Relaxed structures: P4/mmm Ba2Nb5O9(001) on P63/mmc Ti2AlC(0001)

7 cells of Ba2Nb5O9(001) on 15 of Ti2AlC(0001), with [120] along [1-210]; the film is strained by +1.7% and −2.1% in the plane and +0.3% along its normal. The learned potential PET-MAD placed the film on the substrate, for up to three pairs of terminations. DFT then relaxed up to 6 Å on each side of the interface, with the rest of the substrate held and the rest of the film rigid, and the same atoms of each slab alone.

The interface (30 Al, 14 Ba, 30 C, 35 Nb, 63 O and 60 Ti atoms), relaxed in r2SCAN+rVV10:
232
Lattice="-4.578 -7.9293 0 10.682 -7.9293 0 0 0 38.4" pbc="T T F"
Al 6.11 -14.099 7.379
Al 1.532 -11.456 7.379
Al 4.584 -11.455 7.379
Al 7.636 -11.456 7.379
Al -3.046 -8.812 7.379
Al 0.006 -8.812 7.379
Al 3.058 -8.812 7.379
Al 6.11 -8.812 7.379
Al 9.162 -8.812 7.379
Al -1.52 -6.169 7.379
Al 1.532 -6.169 7.379
Al 4.584 -6.169 7.379
Al 7.636 -6.169 7.379
Al 0.006 -3.526 7.379
Al 3.058 -3.526 7.379
Ti 3.053 -12.335 9.611
Ti 6.105 -12.335 9.611
Ti -1.525 -9.692 9.611
Ti 1.527 -9.692 9.611
Ti 4.579 -9.692 9.611
Ti 7.631 -9.692 9.611
Ti -3.051 -7.049 9.611
Ti 0.001 -7.049 9.611
Ti 3.053 -7.049 9.611
Ti 6.105 -7.049 9.611
Ti 9.157 -7.049 9.611
Ti -1.525 -4.406 9.611
Ti 1.527 -4.406 9.611
Ti 4.579 -4.406 9.611
Ti 0.001 -1.762 9.611
C 4.579 -13.216 10.775
C 0.001 -10.573 10.775
C 3.053 -10.573 10.775
C 6.105 -10.573 10.775
C -1.525 -7.93 10.775
C 1.527 -7.93 10.775
C 4.579 -7.93 10.775
C 7.631 -7.93 10.775
C -3.051 -5.287 10.775
C 0.001 -5.287 10.775
C 3.053 -5.287 10.775
C 6.105 -5.287 10.775
C -1.525 -2.644 10.775
C 1.527 -2.644 10.775
C 0.001 -0.001 10.775
Ti 6.105 -14.097 11.921
Ti 1.527 -11.454 11.921
Ti 4.579 -11.454 11.921
Ti 7.631 -11.454 11.921
Ti -3.051 -8.811 11.921
Ti 0.001 -8.811 11.921
Ti 3.053 -8.811 11.921
Ti 6.105 -8.811 11.921
Ti 9.157 -8.811 11.921
Ti -1.525 -6.168 11.921
Ti 1.527 -6.168 11.921
Ti 4.579 -6.168 11.921
Ti 7.631 -6.168 11.921
Ti 0.001 -3.525 11.921
Ti 3.053 -3.525 11.921
Al 3.052 -12.335 14.17
Al 6.104 -12.334 14.17
Al -1.526 -9.691 14.17
Al 1.526 -9.691 14.17
Al 4.578 -9.691 14.17
Al 7.63 -9.691 14.17
Al -3.052 -7.048 14.17
Al 0 -7.048 14.17
Al 3.052 -7.048 14.17
Al 6.104 -7.048 14.17
Al 9.156 -7.048 14.17
Al -1.526 -4.405 14.17
Al 1.526 -4.405 14.17
Al 4.578 -4.405 14.17
Al 0 -1.762 14.17
Ti 6.064 -14.137 16.403
Ti 4.536 -11.491 16.422
Ti 7.654 -11.473 16.394
Ti -3.031 -8.777 16.405
Ti 3.044 -8.812 16.44
Ti 6.091 -8.845 16.443
Ti 9.12 -8.838 16.434
Ti -1.504 -6.153 16.406
Ti 1.529 -6.137 16.422
Ti 0.005 -3.497 16.416
Ti 3.108 -3.466 16.423
Ti 1.538 -11.458 16.482
Ti 0.027 -8.781 16.468
Ti 4.576 -6.159 16.46
Ti 7.579 -6.217 16.457
C 6.11 -10.637 17.513
C -3.013 -5.296 17.517
C 4.507 -13.295 17.588
C 0.04 -10.533 17.611
C 4.546 -7.954 17.552
C -1.51 -7.878 17.565
C 1.519 -7.878 17.649
C 10.623 -7.943 17.565
C -0.001 -5.232 17.585
C 3.071 -5.24 17.572
C -1.513 -2.67 17.606
C 1.597 -2.553 17.567
C 3.068 -10.601 17.672
C 7.586 -7.992 17.666
C 6.097 -5.311 17.653
Ti 6.098 -12.453 18.55
Ti 1.58 -4.296 18.589
Ti 4.643 -9.759 18.736
Ti -3.128 -7.026 18.65
Ti 3.002 -6.979 18.743
Ti 0.07 -1.732 18.677
Ti 3.058 -12.427 18.799
Ti 7.636 -9.838 18.77
Ti -1.438 -9.571 18.787
Ti 1.64 -9.628 18.782
Ti 9.05 -7.16 18.82
Ti 5.989 -7.117 18.775
Ti -0.033 -6.912 18.775
Ti -1.535 -4.416 18.765
Ti 4.587 -4.346 18.771
O 7.386 -13.44 20.627
O 0.095 -3.35 20.583
O -3.86 -8.391 20.674
O 3.133 -3.916 20.654
O 4.382 -12.822 20.758
O 1.47 -12.358 20.755
O 7.836 -10.463 20.793
O 4.913 -10.04 20.832
O -1.013 -9.052 20.812
O 8.574 -7.69 20.845
O 5.591 -7.271 20.84
O 2.657 -6.717 20.835
O -0.285 -6.299 20.801
Nb 6.148 -11.634 20.908
O 1.967 -9.497 20.852
Nb 9.609 -9.452 20.945
Nb -2.07 -7.289 20.933
Nb 1.394 -5.139 20.918
Nb 0.269 -10.665 20.967
Nb 3.768 -8.391 20.963
Nb 7.286 -6.095 20.997
Nb 7.37 -13.468 22.837
Nb 0.169 -3.297 22.834
O 5.639 -14.593 22.909
Nb 4.434 -12.891 22.926
Nb 1.48 -12.343 22.948
O 3.221 -11.205 22.948
Nb 7.915 -10.64 22.946
Nb -3.857 -8.383 22.878
Nb -0.379 -6.126 22.947
O 4.32 -5.556 22.937
O -1.571 -4.417 22.859
Nb 3.106 -3.876 22.894
O 1.902 -2.174 22.884
Nb 4.965 -10.069 22.977
Nb 2.012 -9.521 22.982
Nb -0.929 -8.973 22.958
O 6.725 -8.935 22.965
O 0.817 -7.829 22.958
Nb 8.472 -7.794 22.977
Nb 5.525 -7.246 22.975
Nb 2.573 -6.692 22.979
Nb 6.183 -11.788 24.913
Nb 0.268 -10.656 24.926
Nb 9.674 -9.523 24.901
Nb 3.773 -8.381 24.946
Nb -2.131 -7.244 24.901
Nb 7.27 -6.108 24.931
Nb 1.36 -4.976 24.906
O 7.37 -13.479 24.976
O 4.436 -12.908 25.037
O 1.476 -12.349 25.046
O 7.926 -10.655 25.04
O -0.939 -8.957 25.049
O -3.857 -8.384 24.998
O -0.381 -6.114 25.04
O 3.102 -3.851 25.008
O 0.174 -3.284 24.969
O 4.973 -10.087 25.064
O 2.018 -9.515 25.077
O 8.479 -7.81 25.063
O 5.523 -7.249 25.074
O 2.571 -6.675 25.064
Ba 5.628 -14.612 26.94
Ba 3.23 -11.213 26.94
Ba 6.718 -8.948 26.94
Ba 0.832 -7.815 26.94
Ba 4.32 -5.549 26.94
Ba -1.566 -4.417 26.94
Ba 1.922 -2.151 26.94
O 6.164 -11.782 27.085
O 0.278 -10.65 27.085
O 9.652 -9.517 27.085
O 3.766 -8.384 27.085
O -2.12 -7.251 27.085
O 7.254 -6.119 27.085
O 1.368 -4.986 27.085
O 7.368 -13.479 29.077
O 4.423 -12.913 29.078
O 1.482 -12.347 29.077
Nb 6.17 -11.78 29.062
Nb 0.284 -10.647 29.062
O 7.911 -10.648 29.078
O 4.97 -10.081 29.077
O 2.025 -9.515 29.078
Nb 9.658 -9.514 29.062
O -0.916 -8.948 29.077
O -3.861 -8.382 29.078
Nb 3.772 -8.382 29.062
O 8.458 -7.816 29.077
Nb -2.114 -7.249 29.062
O 5.513 -7.25 29.078
O 2.572 -6.683 29.077
O -0.373 -6.117 29.078
Nb 7.26 -6.116 29.062
Nb 1.374 -4.983 29.062
O 3.115 -3.851 29.078
O 0.174 -3.285 29.077
Ba 5.632 -14.611 30.919
Ba 3.234 -11.212 30.919
Ba 6.722 -8.947 30.919
Ba 0.836 -7.814 30.919
Ba 4.324 -5.549 30.919
Ba -1.562 -4.416 30.919
Ba 1.926 -2.15 30.919
O 6.16 -11.786 31.043
O 0.275 -10.653 31.043
O 9.649 -9.52 31.043
O 3.763 -8.388 31.043
O -2.123 -7.255 31.043
O 7.25 -6.122 31.043
O 1.365 -4.989 31.043

The strained slab of P4/mmm Ba2Nb5O9(001) alone (14 Ba, 35 Nb and 63 O atoms), relaxed in r2SCAN+rVV10:
112
Lattice="-4.578 -7.9293 0 10.682 -7.9293 0 0 0 24" pbc="T T F"
O 7.365 -13.493 6.92
O 4.421 -12.926 6.919
O 1.479 -12.36 6.92
O 7.91 -10.661 6.919
O 4.967 -10.095 6.92
O 2.023 -9.528 6.919
O -0.919 -8.962 6.92
O -3.863 -8.395 6.919
O 8.455 -7.829 6.92
O 5.511 -7.262 6.919
O 2.569 -6.696 6.92
O -0.375 -6.129 6.919
O 3.113 -3.864 6.919
O 0.171 -3.298 6.92
Nb 6.167 -11.793 7.017
Nb 0.281 -10.66 7.017
Nb 9.655 -9.528 7.018
Nb 3.768 -8.395 7.018
Nb -2.118 -7.263 7.017
Nb 7.256 -6.13 7.017
Nb 1.37 -4.997 7.017
O 5.621 -14.626 9.047
Nb 7.363 -13.491 8.971
Nb 4.422 -12.927 8.97
Nb 1.478 -12.359 8.97
O 3.223 -11.227 9.047
Nb 7.908 -10.662 8.97
Nb 4.966 -10.094 8.971
Nb 2.023 -9.529 8.97
Nb -0.92 -8.961 8.971
O 6.71 -8.962 9.047
Nb -3.862 -8.396 8.97
O 0.824 -7.829 9.047
Nb 8.453 -7.827 8.971
Nb 5.512 -7.263 8.97
Nb 2.567 -6.695 8.971
Nb -0.374 -6.13 8.97
O 4.312 -5.564 9.047
O -1.573 -4.431 9.047
Nb 3.113 -3.865 8.97
Nb 0.17 -3.297 8.971
O 1.915 -2.165 9.047
Nb 6.165 -11.794 11.003
Nb 0.279 -10.662 11.003
Nb 9.653 -9.529 11.003
Nb 3.767 -8.396 11.003
Nb -2.119 -7.263 11.003
Nb 7.255 -6.13 11.003
Nb 1.369 -4.998 11.003
O 7.365 -13.493 11.121
O 4.421 -12.927 11.12
O 1.479 -12.36 11.121
O 7.909 -10.661 11.12
O 4.967 -10.095 11.121
O 2.023 -9.528 11.12
O -0.919 -8.962 11.121
O -3.863 -8.396 11.12
O 8.455 -7.829 11.121
O 5.511 -7.263 11.12
O 2.569 -6.696 11.121
O -0.375 -6.13 11.12
O 3.113 -3.865 11.12
O 0.171 -3.298 11.121
Ba 5.624 -14.625 13.007
Ba 3.226 -11.227 13.007
Ba 6.714 -8.962 13.007
Ba 0.828 -7.829 13.007
Ba 4.316 -5.563 13.007
Ba -1.57 -4.431 13.007
Ba 1.918 -2.165 13.007
O 6.16 -11.796 13.152
O 0.274 -10.663 13.152
O 9.648 -9.531 13.152
O 3.762 -8.398 13.152
O -2.124 -7.265 13.152
O 7.25 -6.132 13.152
O 1.364 -5 13.152
O 7.365 -13.493 15.145
O 4.419 -12.927 15.145
O 1.478 -12.361 15.145
Nb 6.166 -11.793 15.129
Nb 0.28 -10.661 15.129
O 7.907 -10.662 15.145
O 4.966 -10.095 15.145
O 2.021 -9.529 15.145
Nb 9.654 -9.528 15.129
O -0.919 -8.962 15.145
O -3.865 -8.396 15.145
Nb 3.768 -8.395 15.129
O 8.454 -7.829 15.145
Nb -2.118 -7.262 15.129
O 5.509 -7.263 15.145
O 2.568 -6.697 15.145
O -0.377 -6.13 15.145
Nb 7.256 -6.13 15.129
Nb 1.37 -4.997 15.129
O 3.111 -3.865 15.145
O 0.171 -3.298 15.145
Ba 5.628 -14.624 16.986
Ba 3.23 -11.226 16.986
Ba 6.718 -8.961 16.986
Ba 0.832 -7.828 16.986
Ba 4.32 -5.562 16.986
Ba -1.566 -4.43 16.986
Ba 1.922 -2.164 16.986
O 6.157 -11.8 17.11
O 0.271 -10.667 17.11
O 9.645 -9.534 17.11
O 3.759 -8.401 17.11
O -2.127 -7.269 17.11
O 7.247 -6.136 17.11
O 1.361 -5.003 17.11
